Relaxed crystal structures

ZrIrSn (Pnma), relaxed in r2SCAN:
{"group": "Pnma", "cell": {"a": 6.814, "b": 4.286, "c": 8.075}, "sites": [["Zr", "4c", -0.0073, 0.25, 0.1739], ["Ir", "4c", 0.2516, 0.25, 0.595], ["Sn", "4c", 0.3459, 0.25, 0.9162]]}

RhIrSn (Pnma), relaxed in r2SCAN:
{"group": "Pnma", "cell": {"a": 5.603, "b": 4.178, "c": 8.146}, "sites": [["Rh", "4c", 0.061, 0.25, 0.2273], ["Ir", "4c", 0.1561, 0.25, 0.5702], ["Sn", "4c", 0.1772, 0.25, 0.8981]]}

Ti2Sn (Pnma), no spin, relaxed in r2SCAN:
{"group": "Pnma", "cell": {"a": 5.582, "b": 4.555, "c": 8.643}, "sites": [["Ti", "4c", 0.1188, 0.25, 0.1993], ["Ti", "4c", 0.1486, 0.25, 0.5309], ["Sn", "4c", 0.1689, 0.25, 0.8653]]}

TiMoSn (Pnma), relaxed in r2SCAN:
{"group": "Pnma", "cell": {"a": 5.574, "b": 4.528, "c": 8.396}, "sites": [["Ti", "4c", 0.1281, 0.25, 0.2161], ["Mo", "4c", 0.126, 0.25, 0.532], ["Sn", "4c", 0.1432, 0.25, 0.8736]]}

Nb2Sn (Pnma), relaxed in r2SCAN:
{"group": "Pnma", "cell": {"a": 5.709, "b": 4.613, "c": 8.705}, "sites": [["Nb", "4c", 0.1319, 0.25, 0.2166], ["Nb", "4c", 0.1364, 0.25, 0.5438], ["Sn", "4c", 0.1493, 0.25, 0.8779]]}

Ta2Sn (Pnma), relaxed in r2SCAN:
{"group": "Pnma", "cell": {"a": 5.697, "b": 4.571, "c": 8.694}, "sites": [["Ta", "4c", 0.1387, 0.25, 0.2199], ["Ta", "4c", 0.1339, 0.25, 0.5496], ["Sn", "4c", 0.1427, 0.25, 0.8821]]}

TaNbSn (Pnma), relaxed in r2SCAN:
{"group": "Pnma", "cell": {"a": 5.692, "b": 4.596, "c": 8.702}, "sites": [["Ta", "4c", 0.1365, 0.25, 0.2187], ["Nb", "4c", 0.1355, 0.25, 0.5485], ["Sn", "4c", 0.1455, 0.25, 0.881]]}

TiNbSn (Pnma), relaxed in r2SCAN:
{"group": "Pnma", "cell": {"a": 5.633, "b": 4.59, "c": 8.657}, "sites": [["Ti", "4c", 0.1271, 0.25, 0.1973], ["Nb", "4c", 0.1394, 0.25, 0.5325], ["Sn", "4c", 0.1546, 0.25, 0.8644]]}
